Relaxed structures from a DFT study of N on O's site in a stack of monoclinic ZrO2(010) between TiN(001) electrodes with 5.5 more O per nm²

They can include metastable forms and reference structures, such as a clean host or a free molecule. Learned potentials proposed many of the starting structures, and made any amorphous part.

A periodic cell (N61O123Ti60Zr56), relaxed in r2SCAN:
300
Lattice="10.6607 0 0 3.6445 10.1684 0 0.5174 -0.2549 30.6042" pbc="T T T"
Ti 5.829 7.7 0.004
N 11.238 2.264 0.12
N 11.956 6.4 0.142
Ti 9.871 6.659 0.051
N 6.121 9.848 0.107
N 8.93 0.414 0.196
N 4.838 1.31 0.153
N 7.21 3.037 0.161
N 3.049 3.89 0.196
N 5.406 5.623 0.195
N 7.84 7.24 0.232
N 3.676 8.132 0.198
N 10.224 8.941 0.227
N 9.565 4.697 0.251
Ti 11.32 2.152 2.131
N 0.361 0.081 2.224
Ti 8.972 0.495 2.193
N 6.879 0.918 2.198
Ti 4.796 1.344 2.179
N 2.731 1.762 2.203
N 9.258 2.588 2.203
Ti 7.202 3.018 2.218
N 5.115 3.464 2.174
Ti 3.035 3.832 2.222
N 11.652 4.289 2.175
N 7.496 5.142 2.227
N 3.364 6.019 2.19
Ti 11.971 6.414 2.247
N 9.899 6.82 2.218
N 5.758 7.719 2.199
Ti 3.681 8.187 2.212
N 12.276 8.536 2.2
N 8.145 9.386 2.169
Ti 6.053 9.882 2.171
Ti 9.581 4.669 2.253
Ti 5.417 5.582 2.26
Ti 7.833 7.253 2.272
Ti 10.226 8.977 2.262
N 8.945 0.494 4.348
Ti 6.88 0.916 4.342
N 4.804 1.336 4.318
Ti 2.735 1.746 4.332
N 11.336 2.178 4.32
Ti 9.272 2.591 4.339
N 7.197 3.029 4.327
Ti 5.115 3.45 4.329
N 3.053 3.875 4.328
Ti 11.663 4.27 4.307
N 9.584 4.706 4.349
Ti 7.505 5.137 4.345
N 5.436 5.585 4.339
Ti 3.366 6.009 4.309
N 11.963 6.41 4.334
Ti 9.895 6.826 4.344
Ti 5.747 7.72 4.319
N 3.681 8.131 4.347
N 10.204 8.959 4.347
Ti 8.135 9.396 4.292
N 6.063 9.82 4.322
Ti 0.347 0.088 4.368
N 7.821 7.267 4.358
Ti 12.276 8.552 4.359
N 2.745 1.754 6.444
Ti 7.223 3.019 6.426
N 5.137 3.461 6.447
Ti 3.044 3.881 6.45
Ti 9.596 4.67 6.444
Ti 5.424 5.615 6.429
Ti 11.983 6.387 6.43
Ti 7.808 7.3 6.445
Ti 10.17 8.978 6.443
N 8.124 9.387 6.44
N 0.329 0.075 6.497
Ti 8.938 0.533 6.467
N 6.875 0.914 6.483
Ti 4.795 1.301 6.451
Ti 11.337 2.196 6.496
N 9.275 2.596 6.474
N 11.66 4.29 6.485
N 7.514 5.149 6.46
N 3.368 6.007 6.48
N 9.89 6.821 6.485
N 5.742 7.709 6.49
Ti 3.684 8.108 6.455
N 12.267 8.552 6.494
Ti 6.072 9.813 6.494
N 4.853 1.424 8.413
N 3.12 3.856 8.427
N 5.467 5.564 8.424
N 11.956 6.46 8.425
N 5.939 9.83 8.442
N 11.37 2.157 8.471
N 7.215 3.024 8.514
N 9.569 4.675 8.468
N 7.852 7.257 8.516
N 10.172 8.937 8.478
N 8.909 0.548 8.592
Ti 5.152 3.475 8.596
N 3.656 8.111 8.575
Ti 6.878 0.967 8.712
Ti 7.46 5.159 8.742
Ti 9.939 6.7 8.677
Ti 12.233 8.502 8.696
Ti 0.297 0.142 8.77
Ti 5.69 7.729 8.819
Ti 3.333 5.994 8.927
Ti 2.894 1.603 9.031
Ti 11.772 4.209 9.001
Ti 9.302 2.692 9.078
Ti 8.278 9.154 9.111
O 3.716 0.379 10.287
O 2.098 5.155 10.345
O 5.082 3.405 10.529
O 10.648 3.553 10.486
O 7.471 5.059 10.548
O 10.139 6.254 10.517
O 6.107 8.132 10.524
O 10.727 0.524 10.625
O 6.771 0.824 10.596
O 2.428 2.501 10.614
O 4.321 6.153 10.564
O 12.005 8.592 10.567
O 8.904 8.603 10.771
O 8.541 2.515 10.936
Zr 8.775 0.285 11.529
Zr 3.553 4.44 11.584
Zr 9.138 4.648 11.601
Zr 6.41 2.524 11.889
Zr 11.558 2.165 11.991
Zr 10.609 7.599 12.005
Zr 7.841 9.819 12.033
Zr 5.251 7.229 12.143
O 4.908 1.316 12.836
O 3.685 6.073 12.922
O 9.108 6.284 12.854
O 10.06 1.103 12.983
O 2.295 3.539 13.024
O 12.057 8.901 13.04
O 2.195 0.931 13.079
O 7.477 1.13 13.141
O 10.345 3.633 13.102
O 5.001 3.712 13.117
O 7.678 3.725 13.095
O 4.162 8.592 13.151
O 6.75 8.588 13.181
O 9.409 8.835 13.24
O 11.674 6.348 13.255
O 6.404 6.167 13.381
Zr 13.31 7.416 14.093
Zr 3.588 2.313 14.172
Zr 8.928 2.35 14.204
Zr 8.05 7.302 14.261
Zr 6.22 4.566 14.649
Zr 11.545 4.675 14.622
Zr 5.353 9.627 14.595
Zr 10.74 9.722 14.658
O 3.446 0.58 15.272
O 2.577 5.722 15.327
O 8.728 0.662 15.398
O 7.82 5.698 15.45
O 2.152 3.203 15.681
O 4.79 3.213 15.667
O 7.47 3.186 15.712
O 10.155 3.175 15.676
O 3.907 8.307 15.675
O 6.567 8.303 15.749
O 9.248 8.333 15.721
O 11.921 8.338 15.684
O 0.789 0.628 15.984
O 6.075 0.668 16.001
O 5.23 5.695 16.05
N 10.541 5.732 15.977
Zr 3.532 4.624 16.751
Zr 8.958 4.629 16.778
Zr 8.026 9.697 16.786
Zr 13.372 9.687 16.774
Zr 6.192 2.338 17.232
Zr 11.528 2.327 17.197
Zr 5.315 7.4 17.226
Zr 10.647 7.363 17.193
O 9.822 1.238 17.932
O 4.459 1.257 17.914
O 3.587 6.331 17.919
O 8.945 6.319 17.983
O 2.284 3.712 18.255
O 4.952 3.722 18.33
O 7.615 3.698 18.299
O 10.299 3.698 18.342
O 4.107 8.802 18.334
O 6.762 8.797 18.275
O 9.409 8.826 18.349
O 12.114 8.8 18.259
O 1.807 1.234 18.656
O 7.129 1.228 18.662
O 6.257 6.331 18.696
O 11.598 6.334 18.717
Zr 3.517 2.327 19.372
Zr 8.856 2.316 19.372
Zr 7.997 7.413 19.388
Zr 13.324 7.41 19.381
Zr 6.239 4.601 19.82
Zr 11.559 4.609 19.82
Zr 5.378 9.691 19.821
Zr 10.705 9.676 19.808
O 3.465 0.599 20.524
O 8.787 0.599 20.53
O 2.639 5.674 20.528
O 7.954 5.68 20.544
O 2.13 3.211 20.938
O 4.796 3.205 20.872
O 10.113 3.212 20.875
O 3.942 8.293 20.879
O 6.599 8.301 20.949
O 9.272 8.283 20.888
O 11.935 8.293 20.937
O 7.461 3.213 20.974
O 0.775 0.609 21.267
O 6.131 0.586 21.287
O 5.302 5.668 21.312
O 10.622 5.669 21.31
Zr 3.573 4.596 21.986
Zr 8.894 4.594 22.002
Zr 8.037 9.679 21.985
Zr 13.375 9.691 21.975
Zr 6.185 2.323 22.422
Zr 11.505 2.343 22.415
Zr 5.337 7.395 22.437
Zr 10.658 7.403 22.415
O 4.481 1.218 23.142
O 9.798 1.226 23.185
O 3.612 6.308 23.153
O 8.933 6.321 23.153
O 2.3 3.727 23.492
O 7.651 3.714 23.55
O 10.306 3.72 23.539
O 4.085 8.777 23.525
O 6.759 8.773 23.489
O 9.424 8.784 23.536
O 12.089 8.799 23.468
O 4.977 3.698 23.556
O 1.817 1.236 23.806
O 7.153 1.266 23.879
O 6.258 6.302 23.933
O 11.623 6.318 23.884
Zr 3.517 2.308 24.566
Zr 8.889 2.33 24.627
Zr 7.969 7.367 24.595
Zr 13.303 7.377 24.573
Zr 5.31 9.728 25
Zr 10.676 9.714 24.958
Zr 6.27 4.565 25.088
Zr 11.595 4.621 25.062
O 3.329 0.619 25.735
O 7.912 5.723 25.836
O 8.634 0.705 25.884
O 2.612 5.687 25.878
O 3.837 8.303 26.048
O 4.822 3.134 26.083
O 2.18 3.174 26.135
O 10.209 3.279 26.055
O 9.196 8.288 26.089
O 11.884 8.388 26.09
O 6.485 8.348 26.192
O 5.875 0.542 26.332
O 11.24 0.671 26.308
O 7.519 3.245 26.311
O 10.561 5.839 26.407
O 5.192 5.604 26.468
Zr 7.894 9.662 27.189
Zr 13.309 9.677 27.225
Zr 3.595 4.429 27.258
Zr 9.065 4.672 27.258
Zr 6.212 2.121 27.541
Zr 5.118 7.339 27.508
Zr 11.548 2.26 27.617
Zr 10.58 7.639 27.574
O 4.426 1.137 28.377
O 4.196 8.925 28.469
O 10.024 3.316 28.579
O 2.051 3.792 28.63
O 12.252 8.384 28.638
O 2.075 0.818 28.667
O 7.428 0.966 28.69
O 10.205 0.982 28.694
O 5.288 3.51 28.713
O 3.89 5.995 28.666
O 9.137 8.788 28.67
O 7.771 4.837 28.772
O 10.142 6.169 28.821
O 6.564 7.598 28.8
Ti 0.756 -0.109 29.945
Ti 3.362 1.236 30.037
Ti 9.792 2.402 30.245
Ti 7.383 0.765 30.481
Ti 12.293 4.01 30.506
Ti 7.96 4.889 30.526
Ti 12.674 8.302 30.527
Ti 5.521 3.34 30.568
Ti 3.884 5.894 30.559
Ti 8.806 9.011 30.567

A periodic cell (N61O123Ti60Zr56), relaxed in HSE06:
300
Lattice="10.6607 0 0 3.6445 10.1684 0 0.5174 -0.2549 30.6042" pbc="T T T"
Ti 5.812 7.677 0.041
N 11.158 2.31 0.149
Ti 9.863 6.653 0.071
N 6.154 9.847 0.112
N 8.912 0.408 0.201
N 4.847 1.308 0.174
N 7.198 3.047 0.189
N 3.036 3.911 0.213
N 5.385 5.629 0.206
N 11.947 6.403 0.162
N 7.84 7.239 0.247
N 3.665 8.124 0.223
N 10.216 8.932 0.237
N 9.539 4.704 0.266
Ti 11.278 2.163 2.147
N 0.359 0.074 2.235
Ti 8.942 0.507 2.206
N 6.86 0.934 2.201
Ti 4.805 1.348 2.179
N 2.724 1.755 2.21
N 9.231 2.608 2.214
Ti 7.208 3.02 2.244
N 5.101 3.468 2.182
N 11.634 4.302 2.171
N 7.485 5.147 2.237
N 3.345 6.038 2.191
N 9.896 6.813 2.228
N 5.739 7.731 2.206
Ti 3.666 8.227 2.196
N 12.273 8.534 2.202
N 8.128 9.392 2.174
Ti 6.062 9.912 2.179
Ti 2.991 3.808 2.254
Ti 9.595 4.66 2.287
Ti 5.373 5.587 2.301
Ti 11.97 6.413 2.272
Ti 7.833 7.246 2.31
Ti 10.206 8.988 2.293
N 8.931 0.496 4.336
Ti 6.886 0.895 4.348
N 4.789 1.339 4.321
Ti 2.714 1.76 4.341
N 11.328 2.174 4.316
Ti 9.266 2.558 4.347
N 7.175 3.038 4.329
Ti 5.083 3.493 4.322
N 3.047 3.872 4.331
Ti 11.668 4.239 4.308
N 9.566 4.714 4.348
Ti 7.465 5.175 4.338
Ti 3.381 5.985 4.3
N 11.948 6.414 4.335
Ti 9.861 6.862 4.34
Ti 5.757 7.694 4.31
Ti 8.153 9.365 4.298
N 6.05 9.822 4.323
Ti 0.31 0.121 4.37
N 5.428 5.593 4.352
N 7.81 7.273 4.37
N 3.667 8.134 4.35
Ti 12.24 8.592 4.354
N 10.194 8.961 4.357
Ti 8.907 0.541 6.433
N 2.737 1.747 6.421
Ti 7.225 3.037 6.401
N 5.129 3.47 6.433
Ti 3.016 3.877 6.419
Ti 9.61 4.671 6.404
Ti 5.391 5.632 6.403
Ti 11.989 6.375 6.402
Ti 7.805 7.292 6.432
Ti 10.148 8.967 6.427
N 8.108 9.396 6.449
N 0.306 0.077 6.469
N 6.855 0.928 6.49
Ti 4.792 1.299 6.469
Ti 11.304 2.212 6.457
N 9.253 2.606 6.473
N 11.648 4.291 6.49
N 7.509 5.139 6.456
N 3.354 6.016 6.472
N 9.893 6.806 6.472
N 5.723 7.722 6.497
Ti 3.674 8.097 6.456
N 12.266 8.544 6.489
Ti 6.075 9.811 6.51
N 4.844 1.494 8.39
N 11.333 2.163 8.441
N 3.109 3.842 8.399
N 9.576 4.674 8.45
N 5.44 5.585 8.421
N 11.96 6.442 8.421
N 5.859 9.87 8.425
N 7.197 3.034 8.497
N 7.873 7.226 8.507
N 3.642 8.101 8.543
N 10.187 8.902 8.463
N 8.884 0.564 8.565
Ti 5.109 3.507 8.583
Ti 0.257 0.2 8.745
Ti 6.895 1.038 8.693
Ti 7.453 5.144 8.722
Ti 9.973 6.617 8.677
Ti 12.224 8.486 8.683
Ti 5.636 7.707 8.798
Ti 3.32 5.97 8.922
Ti 2.916 1.533 9.031
Ti 9.296 2.708 9.05
Ti 11.768 4.183 8.96
Ti 8.362 9.033 9.106
O 3.808 0.258 10.206
O 2.13 5.055 10.323
O 5.07 3.447 10.528
O 10.648 3.538 10.465
O 7.509 5.059 10.514
O 10.183 6.22 10.52
O 6.089 8.1 10.482
O 12.004 8.606 10.545
O 10.682 0.528 10.598
O 6.76 0.846 10.576
O 2.412 2.326 10.592
O 4.272 6.204 10.579
O 8.968 8.533 10.776
O 8.524 2.532 10.92
Zr 8.754 0.305 11.508
Zr 3.586 4.506 11.624
Zr 9.153 4.636 11.592
Zr 6.408 2.539 11.871
Zr 11.556 2.16 11.976
Zr 10.639 7.579 12.002
Zr 7.923 9.796 11.991
Zr 5.267 7.266 12.143
O 4.875 1.33 12.782
O 9.133 6.287 12.845
O 10.027 1.133 12.939
O 2.316 3.544 12.991
O 3.733 6.097 12.952
O 12.07 8.899 13.03
O 7.463 1.14 13.136
O 10.356 3.64 13.101
O 5.018 3.712 13.123
O 7.682 3.725 13.083
O 6.784 8.623 13.147
O 2.138 0.978 13.157
O 4.191 8.598 13.183
O 9.441 8.832 13.23
O 11.713 6.351 13.264
O 6.42 6.195 13.377
Zr 13.328 7.428 14.113
Zr 3.586 2.313 14.161
Zr 8.93 2.356 14.193
Zr 8.065 7.305 14.243
Zr 6.233 4.581 14.643
Zr 11.558 4.683 14.623
Zr 5.383 9.641 14.611
Zr 10.765 9.724 14.652
O 3.473 0.587 15.278
O 2.589 5.727 15.333
O 8.749 0.662 15.381
O 7.845 5.7 15.427
O 2.157 3.218 15.672
O 4.795 3.226 15.662
O 7.471 3.202 15.707
O 10.157 3.181 15.671
O 3.923 8.32 15.692
O 6.589 8.31 15.744
O 9.267 8.338 15.709
O 11.94 8.35 15.684
O 0.804 0.627 15.998
O 6.099 0.664 16.003
N 10.557 5.728 15.982
O 5.247 5.698 16.052
Zr 3.551 4.63 16.747
Zr 8.974 4.638 16.771
Zr 8.055 9.698 16.782
Zr 13.39 9.698 16.776
Zr 6.204 2.337 17.227
Zr 11.538 2.331 17.194
Zr 5.332 7.401 17.227
Zr 10.662 7.359 17.191
O 9.842 1.241 17.933
O 4.486 1.253 17.917
O 3.619 6.328 17.928
O 8.968 6.321 17.981
O 2.305 3.703 18.248
O 4.973 3.71 18.331
O 7.632 3.689 18.298
O 10.317 3.692 18.34
O 4.13 8.794 18.339
O 6.786 8.789 18.272
O 9.433 8.815 18.347
O 12.138 8.792 18.257
O 1.828 1.238 18.652
O 7.153 1.227 18.655
O 6.284 6.33 18.692
O 11.627 6.331 18.708
Zr 3.529 2.321 19.366
Zr 8.866 2.313 19.367
Zr 8.01 7.408 19.386
Zr 13.339 7.405 19.377
Zr 6.251 4.605 19.82
Zr 11.573 4.613 19.818
Zr 5.395 9.698 19.819
Zr 10.72 9.683 19.806
O 3.469 0.601 20.526
O 8.791 0.601 20.532
O 2.637 5.678 20.536
O 7.956 5.681 20.547
O 2.133 3.222 20.935
O 4.798 3.216 20.873
O 10.118 3.219 20.873
O 3.948 8.302 20.88
O 9.279 8.292 20.884
O 11.941 8.304 20.934
O 7.463 3.224 20.977
O 6.606 8.313 20.95
O 0.78 0.61 21.262
O 6.129 0.59 21.277
O 5.3 5.672 21.305
O 10.62 5.67 21.298
Zr 3.582 4.599 21.982
Zr 8.904 4.591 21.996
Zr 8.053 9.683 21.982
Zr 13.391 9.694 21.97
Zr 6.189 2.318 22.424
Zr 11.516 2.337 22.414
Zr 5.346 7.393 22.436
Zr 10.671 7.397 22.408
O 4.494 1.218 23.143
O 9.816 1.227 23.179
O 3.632 6.305 23.157
O 8.956 6.313 23.151
O 2.312 3.715 23.489
O 10.319 3.708 23.535
O 4.108 8.769 23.528
O 6.784 8.754 23.491
O 9.449 8.773 23.526
O 12.113 8.784 23.465
O 4.99 3.684 23.563
O 7.661 3.703 23.552
O 1.829 1.232 23.808
O 7.172 1.255 23.865
O 6.278 6.295 23.927
O 11.637 6.316 23.883
Zr 3.517 2.305 24.566
Zr 8.893 2.321 24.616
Zr 7.987 7.346 24.581
Zr 13.317 7.368 24.571
Zr 10.706 9.707 24.948
Zr 5.331 9.726 25.007
Zr 6.27 4.571 25.095
Zr 11.589 4.624 25.066
O 3.344 0.615 25.728
O 7.912 5.715 25.832
O 8.656 0.693 25.863
O 2.603 5.684 25.876
O 3.852 8.296 26.049
O 4.802 3.144 26.095
O 2.166 3.184 26.139
O 10.191 3.279 26.05
O 9.229 8.275 26.069
O 11.9 8.387 26.092
O 6.503 8.353 26.216
O 5.903 0.539 26.323
O 11.266 0.659 26.32
O 7.499 3.246 26.323
O 10.556 5.819 26.424
O 5.189 5.606 26.474
Zr 7.953 9.637 27.142
Zr 13.33 9.666 27.208
Zr 3.58 4.446 27.265
Zr 9.054 4.659 27.262
Zr 6.181 2.129 27.543
Zr 5.121 7.333 27.529
Zr 11.548 2.266 27.622
Zr 10.602 7.627 27.586
O 4.423 1.066 28.383
O 4.203 8.939 28.477
O 10.038 3.328 28.584
O 2.05 3.798 28.639
O 12.251 8.405 28.643
O 2.034 0.889 28.731
O 7.384 1.018 28.722
O 10.183 0.979 28.673
O 5.263 3.479 28.735
O 3.89 5.995 28.674
O 9.134 8.747 28.658
O 7.808 4.837 28.805
O 10.185 6.183 28.848
O 6.525 7.557 28.845
Ti 0.686 -0.046 29.898
Ti 3.419 1.167 30.039
Ti 9.783 2.511 30.276
Ti 7.37 0.815 30.495
Ti 12.317 4.013 30.517
Ti 12.636 8.313 30.548
Ti 5.498 3.389 30.596
Ti 7.937 4.916 30.561
Ti 3.871 5.905 30.581
Ti 8.813 8.946 30.569
